Relaxed surfaces of Se3Cd2Sr2S6Ca5 (P-3m1)

Miller indices refer to the conventional cell with roughly a = 4.1 Å, c = 29.8 Å. A slab's termination, or an adsorbate's site, needn't be the most stable one. Unless it was free, the lattice is the bulk crystal's, which may come from another functional.

A (0001) slab (5 Ca, 2 Cd, 6 S, 3 Se and 2 Sr atoms), relaxed in r2SCAN+rVV10 with the first 12 atoms held:
18
Lattice="4.0853 0 0 -2.0426 3.538 0 0 0 43.715" pbc="T T F"
Sr 0 0 12.788
S 0 2.359 14.582
Ca 2.043 1.179 16.194
S 0 0 17.81
Ca 0 2.359 19.427
S 2.043 1.179 21.044
Ca 0 0 22.661
S 0 2.359 24.278
Ca 2.043 1.179 25.894
S 0 0 27.511
Ca 0 2.359 29.128
S 2.043 1.179 30.739
Se 0 0 7.748
Cd 0 2.359 9.165
Se 2.043 1.179 10.868
Sr 0 0 32.516
Se 0 2.359 34.479
Cd 2.043 1.179 36.004

A (01-16) slab (20 Ca, 8 Cd, 24 S, 12 Se and 8 Sr atoms), relaxed in r2SCAN+rVV10 with the first 36 atoms held:
72
Lattice="4.0853 0 0 0 36.6866 0 0 0 24.3265" pbc="T T F"
S 0 8.343 10.586
Ca 2.043 10.339 10.615
S 0 12.34 10.642
Se 0 32.739 10.629
Se 0 0 10.72
Sr 2.043 6.197 10.662
Ca 2.043 14.341 10.668
S 0 16.342 10.694
Ca 2.043 18.343 10.72
S 0 20.344 10.747
Cd 2.043 34.694 10.688
Cd 2.043 1.993 10.753
Se 0 3.948 10.811
Ca 2.043 22.345 10.773
S 0 24.347 10.799
Ca 2.043 26.347 10.826
Sr 2.043 30.49 10.779
S 0 28.344 10.855
Sr 0 8.244 13.548
S 2.043 10.39 13.471
Ca 0 12.386 13.501
S 2.043 14.387 13.527
Se 2.043 34.786 13.515
Cd 0 0.055 13.574
Se 2.043 2.047 13.606
Cd 0 4.04 13.638
Ca 0 16.388 13.553
S 2.043 18.389 13.58
Ca 0 20.39 13.606
S 2.043 22.392 13.632
Se 2.043 5.995 13.697
Ca 0 24.393 13.659
S 2.043 26.394 13.685
Ca 0 28.395 13.711
S 2.043 30.391 13.741
Sr 0 32.537 13.664
Se 2.043 30.673 7.623
Sr 0 4.087 7.739
S 2.043 6.276 7.692
Se 2.043 1.818 7.772
Ca 0 8.303 7.816
S 2.043 10.325 7.766
S 2.043 14.346 7.819
Sr 0 28.385 7.849
Se 2.043 34.624 7.843
Ca 0 12.337 7.876
Ca 0 16.347 7.93
S 2.043 18.347 7.871
S 2.043 22.328 7.924
S 2.043 26.272 7.938
Cd 0 32.591 7.937
Ca 0 20.338 7.983
Ca 0 24.305 8.034
Cd 0 36.615 8.003
Cd 2.043 2.118 16.323
Ca 2.043 14.429 16.293
Ca 2.043 18.396 16.343
Cd 2.043 6.143 16.389
S 0 12.462 16.388
S 0 16.405 16.402
Ca 2.043 22.387 16.397
Se 0 4.11 16.483
Sr 2.043 10.349 16.477
S 0 20.386 16.455
S 0 24.387 16.507
Ca 2.043 26.397 16.451
Ca 2.043 30.431 16.51
Se 0 0.229 16.554
S 0 28.409 16.56
S 0 32.458 16.634
Sr 2.043 34.647 16.588
Se 0 8.061 16.703
